Relaxed structures from a DFT study of interstitial Na at the intrinsic stacking fault on (111) in GaN (F-43m)

They can include metastable forms and reference structures, such as a clean host or a free molecule. Learned potentials proposed many of the starting structures, and made any amorphous part.

A guest at one site (Ga96N96Na, charge +1), relaxed in r2SCAN:
193
Lattice="9.543 -5.5097 0 0 11.0193 0 0 0 20.7713" pbc="T T T"
Ga 7.935 -2.761 0.011
Ga 6.396 -0.019 0.023
Ga 9.54 0.018 0.011
Ga 7.969 2.748 0.011
Ga 3.181 5.549 0.023
Ga 6.365 5.528 0.011
Ga 9.509 5.49 0.023
Ga 1.576 8.253 0.011
Ga 4.786 8.253 0.011
Ga 3.181 -0.124 0.099
Ga 1.483 2.817 0.099
Ga 4.879 2.817 0.099
N 4.773 -2.752 1.956
N 7.953 -2.758 1.956
N 3.181 -0.012 2.001
N 6.372 -0.006 1.967
N 1.58 2.761 2
N 4.782 2.761 2.001
N 7.951 2.752 1.956
N 0.003 5.51 1.956
N 3.181 5.521 1.967
N 6.359 5.51 1.956
N 9.533 5.504 1.967
N 1.588 8.267 1.956
Ga 6.362 -3.673 2.614
Ga 9.526 -3.684 2.632
Ga 4.789 -0.927 2.632
Ga 7.961 -0.923 2.617
Ga 3.181 1.837 2.625
Ga 6.378 1.825 2.632
Ga 1.592 4.611 2.632
Ga 4.77 4.612 2.632
Ga 7.943 4.586 2.617
Ga 0 7.346 2.614
Ga 3.181 7.357 2.617
Ga 1.572 10.093 2.632
N 6.362 -3.673 4.555
N 9.54 -3.676 4.566
N 4.775 -0.92 4.566
N 7.957 -0.921 4.558
N 3.181 1.837 4.561
N 6.365 1.834 4.566
N 1.591 4.596 4.566
N 4.77 4.596 4.566
N 7.948 4.589 4.558
N 0 7.346 4.555
N 3.181 7.351 4.558
N 1.586 10.1 4.566
Ga 3.181 -1.835 5.212
Ga 6.367 -1.838 5.211
Ga 1.589 0.918 5.213
Ga 4.772 0.918 5.213
Ga 7.956 0.915 5.211
Ga 0.001 3.672 5.212
Ga 3.181 3.674 5.213
Ga 6.36 3.672 5.212
Ga 9.538 3.671 5.211
Ga 1.591 6.433 5.211
Ga 4.77 6.433 5.211
Ga 7.948 6.425 5.211
N 3.181 -1.836 7.153
N 6.363 -1.837 7.152
N 1.59 0.918 7.153
N 4.771 0.918 7.153
N 7.953 0.917 7.152
N 0 3.673 7.153
N 3.181 3.673 7.153
N 6.361 3.673 7.153
N 9.541 3.672 7.152
N 1.59 6.43 7.152
N 4.771 6.43 7.152
N 7.951 6.427 7.152
Ga 4.772 -2.754 7.799
Ga 7.953 -2.756 7.799
Ga 3.181 0 7.8
Ga 6.363 0 7.798
Ga 1.59 2.755 7.8
Ga 4.771 2.755 7.8
Ga 7.952 2.754 7.799
Ga 0.001 5.51 7.799
Ga 3.181 5.511 7.798
Ga 6.361 5.51 7.799
Ga 9.542 5.509 7.798
Ga 1.59 8.265 7.799
N 4.772 -2.755 9.742
N 7.951 -2.755 9.742
N -0.001 0 9.742
N 3.181 -0.001 9.743
N 6.362 0 9.742
N 1.59 2.755 9.743
N 4.772 2.755 9.743
N 7.953 2.755 9.742
N -0.001 5.51 9.742
N 3.181 5.51 9.742
N 6.362 5.51 9.742
N 1.59 8.264 9.742
Ga 7.953 -4.591 10.382
Ga 6.361 -1.836 10.382
Ga 9.541 -1.836 10.381
Ga 1.59 0.918 10.381
Ga 4.772 0.918 10.381
Ga 7.952 0.919 10.382
Ga 3.181 3.674 10.381
Ga 6.363 3.674 10.381
Ga 1.59 6.427 10.382
Ga 4.771 6.427 10.382
Ga 0 9.183 10.382
Ga 3.181 9.181 10.381
N 7.955 -4.589 12.331
N 6.358 -1.836 12.331
N 9.539 -1.834 12.328
N 1.59 0.918 12.329
N 4.771 0.918 12.329
N 7.95 0.921 12.331
N 3.181 3.673 12.329
N 6.366 3.675 12.328
N 1.589 6.425 12.331
N 4.772 6.425 12.331
N 0.003 9.184 12.331
N 3.181 9.178 12.328
Ga 7.949 -2.752 12.964
Ga 0 0 12.965
Ga 3.181 -0.004 12.956
Ga 6.361 0 12.965
Ga 9.538 0.002 12.964
Ga 1.586 2.757 12.956
Ga 4.775 2.757 12.956
Ga 7.956 2.758 12.964
Ga 3.181 5.509 12.965
Ga 6.366 5.511 12.964
Ga 1.591 8.26 12.964
Ga 4.77 8.26 12.964
N 7.944 -2.748 14.917
N 0.003 0.002 14.922
N 3.181 -0.009 14.91
N 6.359 0.002 14.922
N 9.533 0.004 14.917
N 1.582 2.759 14.91
N 4.779 2.759 14.91
N 7.96 2.761 14.917
N 3.181 5.506 14.922
N 6.371 5.513 14.917
N 1.592 8.254 14.917
N 4.77 8.254 14.917
Ga 9.531 -3.666 15.539
Ga 4.77 -0.932 15.539
Ga 3.181 1.837 15.516
Ga 6.373 1.844 15.539
Ga 1.578 4.598 15.539
Ga 4.783 4.598 15.539
Ga 1.591 10.087 15.539
Ga 6.362 -3.673 15.561
Ga 7.948 -0.916 15.564
Ga 7.957 4.594 15.564
Ga 0 7.346 15.561
Ga 3.181 7.341 15.564
N 3.181 1.837 17.447
N 6.362 -3.673 17.516
N 9.505 -3.662 17.5
N 4.781 -0.956 17.5
N 7.951 -0.918 17.521
N 6.4 1.847 17.5
N 1.562 4.619 17.5
N 4.799 4.619 17.5
N 7.953 4.592 17.521
N 0 7.346 17.516
N 3.181 7.345 17.521
N 1.581 10.063 17.5
Ga 1.48 0.855 18.075
Ga 4.881 0.855 18.075
Ga 3.181 3.8 18.074
Ga 6.377 -1.852 18.172
Ga 9.536 -1.833 18.167
Ga 7.974 0.913 18.172
Ga 6.368 3.677 18.167
Ga 9.527 3.657 18.172
Ga 1.584 6.449 18.172
Ga 4.777 6.449 18.172
Ga 7.931 6.423 18.172
Ga 3.181 9.175 18.167
Na 3.181 1.837 19.468
N 7.946 -4.588 20.122
N 6.362 -1.843 20.122
N 9.508 -1.817 20.121
N 1.534 0.886 20.149
N 4.828 0.886 20.15
N 7.958 0.921 20.122
N 3.181 3.738 20.149
N 6.396 3.693 20.121
N 1.585 6.432 20.122
N 4.777 6.432 20.122
N 3.181 9.143 20.121
N -0.001 9.176 20.122

A guest at one site (Ga96N96Na, charge +1), relaxed in r2SCAN:
193
Lattice="9.543 -5.5097 0 0 11.0193 0 0 0 20.7713" pbc="T T T"
Ga 7.953 -2.756 0.012
Ga 0.003 0.001 0.007
Ga 3.177 -0.005 0.008
Ga 6.367 -0.005 0.008
Ga 9.541 0.001 0.007
Ga 1.585 2.752 0.008
Ga 7.959 2.752 0.008
Ga 3.18 5.515 0.008
Ga 6.364 5.515 0.008
Ga 1.591 8.264 0.012
Ga 4.772 8.261 0.007
Ga 4.772 2.754 0.258
N 4.772 -2.753 1.951
N 7.953 -2.756 1.953
N 3.18 0.001 1.955
N 6.364 0.001 1.955
N 1.592 2.752 1.955
N 7.952 2.752 1.955
N 0.003 5.508 1.951
N 3.184 5.509 1.955
N 6.36 5.509 1.955
N 9.541 5.508 1.951
N 1.591 8.264 1.953
N 4.772 2.754 2.102
Ga 6.362 -3.669 2.607
Ga 9.539 -3.677 2.607
Ga 4.772 -0.918 2.608
Ga 7.957 -0.921 2.607
Ga 1.591 4.59 2.608
Ga 7.952 4.59 2.608
Ga 0.004 7.343 2.607
Ga 3.182 7.35 2.607
Ga 1.586 10.098 2.607
Ga 3.147 1.816 2.656
Ga 6.397 1.816 2.656
Ga 4.772 4.631 2.656
N 6.361 -3.671 4.551
N 9.542 -3.676 4.551
N 4.772 -0.917 4.551
N 7.955 -0.919 4.551
N 3.173 1.831 4.582
N 6.371 1.831 4.582
N 1.593 4.59 4.551
N 4.772 4.601 4.582
N 7.951 4.59 4.551
N 0.002 7.344 4.551
N 3.182 7.348 4.551
N 1.588 10.1 4.551
Ga 3.18 -1.835 5.201
Ga 6.363 -1.835 5.201
Ga 1.58 0.911 5.216
Ga 4.772 0.914 5.214
Ga 7.964 0.911 5.216
Ga 0.002 3.67 5.201
Ga 3.178 3.674 5.215
Ga 6.366 3.674 5.215
Ga 1.593 6.427 5.201
Ga 4.772 6.44 5.216
Ga 7.95 6.427 5.201
Ga -0.001 9.18 5.201
N 3.181 -1.836 7.146
N 6.363 -1.836 7.146
N 0.001 3.672 7.146
N 1.592 6.427 7.146
N 7.952 6.427 7.146
N 0 9.181 7.146
N 1.587 0.915 7.156
N 4.772 0.917 7.155
N 7.957 0.915 7.156
N 3.18 3.673 7.155
N 6.363 3.673 7.155
N 4.772 6.432 7.156
Ga 4.772 -2.751 7.798
Ga 7.953 -2.755 7.793
Ga 3.18 -0.002 7.797
Ga 6.364 -0.002 7.797
Ga 1.589 2.754 7.797
Ga 4.772 2.754 7.799
Ga 7.955 2.754 7.797
Ga 0.004 5.507 7.798
Ga 3.181 5.511 7.797
Ga 6.363 5.511 7.797
Ga 9.539 5.507 7.798
Ga 1.591 8.264 7.793
N 4.772 -2.754 9.743
N 7.953 -2.755 9.74
N 3.182 -0.002 9.742
N 6.362 -0.002 9.742
N 1.59 2.755 9.742
N 4.772 2.754 9.743
N 7.954 2.755 9.742
N 0.001 5.508 9.743
N 3.18 5.509 9.742
N 6.364 5.509 9.742
N 1.591 8.264 9.74
N -0.001 11.018 9.743
Ga 7.953 -4.591 10.382
Ga 6.363 -1.838 10.382
Ga 1.592 0.918 10.377
Ga 4.772 0.917 10.381
Ga 7.952 0.918 10.377
Ga -0.001 3.672 10.382
Ga 3.181 3.673 10.381
Ga 6.363 3.673 10.381
Ga 1.591 6.428 10.382
Ga 4.772 6.426 10.377
Ga 0.001 9.181 10.382
Ga 3.18 9.182 10.382
N 7.954 -4.591 12.333
N 6.362 -1.839 12.333
N 9.542 -1.836 12.333
N 1.596 0.921 12.326
N 4.772 0.918 12.33
N 7.947 0.921 12.326
N 3.182 3.672 12.33
N 6.362 3.672 12.33
N 1.589 6.428 12.333
N 4.772 6.421 12.326
N 0.002 9.183 12.333
N 3.181 9.18 12.333
Ga 7.953 -2.755 12.971
Ga 0.009 0.004 12.956
Ga 3.183 0 12.962
Ga 6.361 0 12.962
Ga 9.535 0.004 12.956
Ga 1.592 2.755 12.962
Ga 4.772 2.754 12.965
Ga 7.952 2.755 12.962
Ga 3.181 5.508 12.962
Ga 6.362 5.508 12.962
Ga 1.591 8.264 12.971
Ga 4.772 8.254 12.956
N 7.953 -2.756 14.928
N 0.025 0.014 14.908
N 3.189 -0.002 14.92
N 6.355 -0.002 14.92
N 9.519 0.014 14.909
N 1.593 2.761 14.92
N 4.772 2.754 14.92
N 7.95 2.761 14.92
N 3.176 5.503 14.92
N 6.367 5.503 14.92
N 4.772 8.235 14.908
N 1.591 8.264 14.928
Ga 4.772 -0.953 15.512
Ga 1.561 4.608 15.512
Ga 7.983 4.608 15.512
Ga 1.602 -0.918 15.562
Ga 7.942 -0.918 15.562
Ga 0.007 1.845 15.562
Ga 3.183 1.837 15.557
Ga 6.361 1.837 15.557
Ga 9.537 1.845 15.562
Ga 4.772 4.589 15.557
Ga 3.177 7.336 15.562
Ga 6.367 7.336 15.562
N 4.772 -1.054 17.471
N 1.621 -0.913 17.519
N 7.923 -0.913 17.519
N 3.189 1.84 17.52
N 6.355 1.84 17.52
N 0.021 1.859 17.519
N 9.523 1.859 17.519
N 4.772 4.582 17.52
N 1.474 4.658 17.471
N 8.07 4.658 17.471
N 3.171 7.316 17.519
N 6.372 7.316 17.519
Ga 4.772 0.687 18.083
Ga 2.982 3.788 18.083
Ga 6.562 3.788 18.083
Ga 7.987 -4.551 18.177
Ga 6.381 -1.887 18.177
Ga 9.491 -1.829 18.177
Ga 1.598 0.922 18.174
Ga 7.946 0.922 18.174
Ga 4.772 6.419 18.174
Ga 1.557 6.468 18.177
Ga 3.163 9.132 18.177
Ga 0.053 9.191 18.177
Na 4.772 2.754 18.833
N 7.956 -4.591 20.121
N 6.362 -1.841 20.121
N 9.541 -1.835 20.121
N 1.591 0.918 20.122
N 4.772 0.918 20.122
N 7.952 0.918 20.122
N 3.182 3.672 20.122
N 6.362 3.672 20.122
N 1.588 6.428 20.121
N 4.772 6.426 20.122
N 0.003 9.184 20.121
N 3.182 9.179 20.121

A guest at one site (Ga96N96Na, charge +1), relaxed in r2SCAN:
193
Lattice="9.543 -5.5097 0 0 11.0193 0 0 0 20.7713" pbc="T T T"
Ga 4.769 -2.753 0.009
Ga 7.951 -2.748 0.01
Ga 3.187 -0.001 0.01
Ga 6.362 0.001 0.014
Ga 1.592 2.761 0.01
Ga 4.774 2.757 0.009
Ga 7.948 2.751 0.01
Ga 0 5.508 0.009
Ga 3.181 5.51 0.014
Ga 6.356 5.509 0.01
Ga 1.595 8.261 0.01
Ga 0 0.001 0.26
N 4.774 -2.755 1.953
N 7.955 -2.754 1.957
N 3.18 -0.002 1.957
N 6.362 0.001 1.955
N 1.588 2.756 1.957
N 4.769 2.754 1.953
N 7.951 2.758 1.957
N 0 5.513 1.953
N 3.181 5.51 1.955
N 6.363 5.508 1.957
N 1.592 8.267 1.957
N 0 0.001 2.104
Ga 6.362 -3.673 2.61
Ga 4.775 -0.92 2.609
Ga 7.953 -0.913 2.609
Ga 3.18 1.837 2.61
Ga 6.357 1.835 2.609
Ga 1.59 4.597 2.609
Ga 4.767 4.589 2.609
Ga 0 7.347 2.61
Ga 3.185 7.345 2.609
Ga 1.625 -0.938 2.658
Ga 0 1.877 2.658
Ga 7.918 4.572 2.658
N 6.364 -3.673 4.553
N 1.599 -0.923 4.584
N 4.773 -0.919 4.553
N 7.953 -0.915 4.553
N 0 1.847 4.584
N 3.179 1.836 4.553
N 6.359 1.837 4.553
N 1.589 4.594 4.553
N 4.77 4.59 4.553
N 7.944 4.587 4.584
N 0 7.349 4.553
N 3.183 7.347 4.553
Ga 7.949 -4.589 5.216
Ga 3.192 -1.842 5.218
Ga 6.364 -1.836 5.203
Ga 1.594 0.921 5.216
Ga 4.77 0.917 5.203
Ga 7.951 0.921 5.203
Ga 0 3.686 5.218
Ga 3.179 3.674 5.203
Ga 6.351 3.668 5.218
Ga 1.591 6.431 5.203
Ga 4.773 6.427 5.203
Ga 0 9.18 5.216
N 6.363 -1.836 7.148
N 4.771 0.918 7.148
N 7.952 0.92 7.148
N 3.18 3.674 7.148
N 1.591 6.43 7.148
N 4.772 6.428 7.148
N 7.951 -4.59 7.157
N 3.185 -1.838 7.158
N 1.591 0.92 7.157
N 0 3.679 7.158
N 6.358 3.671 7.158
N 0 9.182 7.157
Ga 4.775 -2.756 7.8
Ga 7.952 -2.752 7.799
Ga 0 0.001 7.801
Ga 3.183 0 7.799
Ga 6.362 0.001 7.795
Ga 1.591 2.757 7.799
Ga 4.767 2.753 7.8
Ga 7.951 2.754 7.799
Ga 0 5.515 7.8
Ga 3.181 5.51 7.795
Ga 6.36 5.51 7.799
Ga 1.592 8.264 7.799
N 4.772 -2.755 9.745
N 7.951 -2.754 9.744
N 0 0.001 9.745
N 3.182 0.002 9.744
N 6.362 0.001 9.742
N 1.592 2.756 9.744
N 4.77 2.755 9.745
N 7.953 2.754 9.744
N 0 5.512 9.745
N 3.181 5.51 9.742
N 6.361 5.511 9.744
N 1.59 8.264 9.744
Ga 7.952 -4.591 10.383
Ga 3.18 -1.835 10.379
Ga 6.362 -1.835 10.384
Ga 1.591 0.919 10.383
Ga 4.772 0.918 10.384
Ga 7.951 0.919 10.384
Ga 0 3.673 10.379
Ga 3.181 3.675 10.384
Ga 6.363 3.674 10.379
Ga 1.591 6.428 10.384
Ga 4.77 6.428 10.384
Ga 0 9.183 10.383
N 7.953 -4.591 12.332
N 3.175 -1.833 12.327
N 6.36 -1.835 12.335
N 1.59 0.919 12.332
N 4.773 0.92 12.335
N 7.952 0.917 12.335
N 0 3.667 12.327
N 3.182 3.675 12.335
N 6.367 3.677 12.327
N 1.59 6.427 12.335
N 4.77 6.429 12.335
N 0 9.184 12.332
Ga 7.952 -2.755 12.964
Ga 4.763 -2.749 12.958
Ga 0 0.001 12.967
Ga 3.18 0.001 12.964
Ga 6.362 0.001 12.973
Ga 1.59 2.754 12.964
Ga 4.78 2.761 12.958
Ga 7.954 2.756 12.964
Ga 0 5.5 12.958
Ga 3.181 5.51 12.973
Ga 6.363 5.511 12.964
Ga 1.589 8.266 12.964
N 7.947 -2.76 14.922
N 4.747 -2.74 14.91
N 0 0.001 14.922
N 3.178 0.008 14.922
N 6.362 0.001 14.93
N 1.595 2.75 14.922
N 4.796 2.77 14.91
N 7.96 2.754 14.922
N 0 5.482 14.91
N 3.181 5.51 14.93
N 6.364 5.517 14.922
N 1.583 8.264 14.922
Ga 6.332 -3.655 15.514
Ga 3.211 1.854 15.514
Ga 0 7.313 15.514
Ga 1.589 -0.917 15.558
Ga 4.765 -0.909 15.564
Ga 7.948 -0.927 15.564
Ga 0 1.836 15.558
Ga 6.373 1.838 15.564
Ga 1.595 4.582 15.564
Ga 4.778 4.601 15.564
Ga 7.954 4.593 15.558
Ga 3.17 7.348 15.564
N 6.245 -3.605 17.472
N 1.583 -0.913 17.522
N 4.751 -0.894 17.521
N 7.942 -0.947 17.521
N 0 1.829 17.522
N 6.392 1.843 17.521
N 3.298 1.905 17.472
N 1.6 4.563 17.521
N 4.792 4.615 17.521
N 7.96 4.596 17.522
N 0 7.212 17.472
N 3.151 7.353 17.521
Ga 7.753 -4.475 18.084
Ga 1.79 1.034 18.084
Ga 0 8.953 18.084
Ga 3.174 -1.832 18.176
Ga 6.328 -1.795 18.178
Ga 4.824 0.928 18.178
Ga 7.934 0.869 18.178
Ga 0 3.666 18.176
Ga 3.215 3.715 18.178
Ga 6.369 3.678 18.176
Ga 1.609 6.379 18.178
Ga 4.719 6.437 18.178
Na 0 0.001 18.835
N 7.953 -4.591 20.124
N 3.18 -1.836 20.124
N 6.359 -1.835 20.123
N 1.59 0.919 20.124
N 4.774 0.921 20.123
N 7.953 0.915 20.123
N 0 3.673 20.124
N 3.184 3.675 20.123
N 6.363 3.674 20.124
N 1.59 6.425 20.123
N 4.769 6.431 20.123
N 0 9.184 20.124

A guest at one site (Ga96N96Na, charge +1), relaxed in r2SCAN:
193
Lattice="9.543 -5.5097 0 0 11.0193 0 0 0 20.7713" pbc="T T T"
Ga 6.383 -0.005 -0.002
Ga 9.536 0.022 -0.002
Ga 7.937 2.739 -0.002
Ga 3.186 5.531 -0.002
Ga 6.34 5.505 -0.002
Ga 4.786 8.249 -0.002
Na 1.59 0.919 1.294
N 7.917 -2.735 1.947
N 6.367 0.003 1.948
N 9.537 0.004 1.948
N 7.951 2.748 1.948
N 4.805 2.775 1.947
N 3.186 5.514 1.948
N 6.355 5.513 1.948
N 1.59 8.225 1.947
N 4.771 8.258 1.948
N 3.237 -0.032 1.976
N 1.59 2.82 1.975
N 9.486 5.477 1.975
Ga 4.805 -0.938 2.62
Ga 7.949 -0.9 2.608
Ga 6.378 1.83 2.608
Ga 9.528 1.825 2.608
Ga 1.59 4.631 2.62
Ga 4.774 4.61 2.608
Ga 7.918 4.572 2.62
Ga 3.195 7.335 2.608
Ga 6.344 7.34 2.608
Ga 9.435 -3.611 2.696
Ga 3.288 1.899 2.696
Ga 1.59 9.977 2.697
N 9.532 -3.667 4.598
N 4.781 -0.924 4.565
N 7.955 -0.917 4.553
N 3.191 1.843 4.598
N 6.36 1.834 4.553
N 9.54 1.839 4.553
N 1.59 4.603 4.565
N 4.768 4.592 4.553
N 7.942 4.586 4.565
N 3.183 7.349 4.553
N 6.362 7.344 4.553
N 1.59 10.089 4.598
Ga 3.199 -1.845 5.229
Ga 6.37 -1.841 5.214
Ga 1.59 0.919 5.222
Ga 4.787 0.907 5.229
Ga 7.952 0.919 5.211
Ga 0.001 3.694 5.229
Ga 3.179 3.694 5.229
Ga 6.352 3.668 5.214
Ga 9.524 3.665 5.229
Ga 1.59 6.439 5.214
Ga 4.771 6.428 5.211
Ga 7.935 6.417 5.229
N 3.184 -1.838 7.163
N 6.365 -1.839 7.155
N 1.59 0.919 7.158
N 4.774 0.916 7.163
N 7.952 0.919 7.152
N 0 3.678 7.163
N 3.18 3.678 7.163
N 6.357 3.671 7.155
N 9.538 3.672 7.163
N 1.59 6.433 7.155
N 4.771 6.428 7.152
N 7.949 6.426 7.163
Ga 4.776 -2.756 7.81
Ga 7.953 -2.755 7.811
Ga 3.181 0 7.811
Ga 6.366 -0.003 7.81
Ga 1.59 2.756 7.811
Ga 4.77 2.755 7.811
Ga 7.947 2.753 7.81
Ga 0 5.515 7.81
Ga 3.18 5.515 7.81
Ga 6.357 5.507 7.81
Ga 9.541 5.509 7.811
Ga 1.59 8.266 7.811
N 4.772 -2.755 9.75
N -0.001 0 9.75
N 3.18 0 9.75
N 6.363 0 9.75
N 1.59 2.755 9.75
N 7.95 2.754 9.75
N -0.001 5.512 9.75
N 3.18 5.512 9.75
N 6.36 5.509 9.75
N 7.952 -2.755 9.75
N 4.771 2.755 9.75
N 1.59 8.265 9.75
Ga 7.951 -4.591 10.393
Ga 3.181 -1.837 10.393
Ga 6.362 -1.836 10.395
Ga 1.59 0.919 10.395
Ga 4.772 0.918 10.393
Ga 7.952 0.919 10.396
Ga -0.001 3.674 10.393
Ga 3.18 3.674 10.393
Ga 6.361 3.673 10.395
Ga 9.542 3.673 10.393
Ga 1.59 6.429 10.395
Ga 4.771 6.428 10.396
N 7.952 -4.591 12.337
N 3.18 -1.837 12.337
N 6.36 -1.835 12.339
N 9.542 -1.836 12.337
N 1.59 0.919 12.338
N 4.771 0.919 12.337
N 7.952 0.919 12.34
N 3.181 3.673 12.337
N 6.363 3.674 12.339
N 1.59 6.427 12.339
N 4.771 6.428 12.34
N 0 9.183 12.337
Ga 9.542 -5.51 12.974
Ga 4.77 -2.754 12.977
Ga 7.951 -2.754 12.975
Ga 3.181 0 12.974
Ga 6.36 0.001 12.977
Ga 1.59 2.756 12.975
Ga 4.772 2.756 12.975
Ga 7.953 2.756 12.977
Ga -0.001 5.509 12.977
Ga 3.181 5.509 12.977
Ga 6.362 5.511 12.977
Ga 1.59 8.263 12.975
N 4.767 -2.754 14.927
N 7.948 -2.752 14.924
N -0.001 0 14.924
N 3.18 0 14.924
N 6.359 0.003 14.927
N 9.541 -0.003 14.927
N 1.59 2.755 14.924
N 4.775 2.757 14.924
N 7.955 2.756 14.927
N 3.181 5.506 14.927
N 6.364 5.513 14.927
N 1.59 8.26 14.924
Ga 6.358 -3.669 15.562
Ga 9.539 -3.671 15.555
Ga 4.77 -0.917 15.564
Ga 7.947 -0.916 15.562
Ga 3.184 1.839 15.555
Ga 6.365 1.84 15.562
Ga 1.59 4.591 15.564
Ga 4.776 4.593 15.562
Ga 7.953 4.592 15.564
Ga 0 7.342 15.562
Ga 3.179 7.342 15.562
Ga 1.59 10.097 15.555
N 6.353 -3.666 17.515
N 9.535 -3.668 17.508
N 4.768 -0.916 17.52
N 7.942 -0.914 17.515
N 3.188 1.841 17.508
N 6.369 1.844 17.515
N 1.59 4.588 17.52
N 4.781 4.595 17.515
N 7.955 4.594 17.52
N 0.001 7.336 17.515
N 3.179 7.336 17.515
N 1.59 10.092 17.508
Ga 7.94 -4.583 18.137
Ga 9.53 -1.83 18.137
Ga 1.59 0.919 18.114
Ga 4.782 0.926 18.137
Ga 3.193 3.68 18.137
Ga 0 9.169 18.137
Ga 3.18 9.169 18.137
Ga 6.357 -1.834 18.162
Ga 7.952 0.919 18.159
Ga 6.366 3.676 18.162
Ga 1.59 6.423 18.162
Ga 4.771 6.428 18.159
N 1.59 0.919 20.045
N 6.36 -1.836 20.119
N 9.514 -1.809 20.098
N 4.809 0.929 20.098
N 7.952 0.919 20.114
N 9.533 3.635 20.098
N 3.209 3.701 20.098
N 6.362 3.674 20.119
N 1.59 6.427 20.119
N 4.771 6.428 20.114
N 7.914 6.439 20.098
N 3.19 9.145 20.098
Ga 3.29 -0.063 20.672
Ga 1.59 2.882 20.672
Ga 9.432 5.447 20.672
Ga 7.945 -2.751 20.764
Ga 4.777 2.759 20.764
Ga 1.59 8.257 20.764
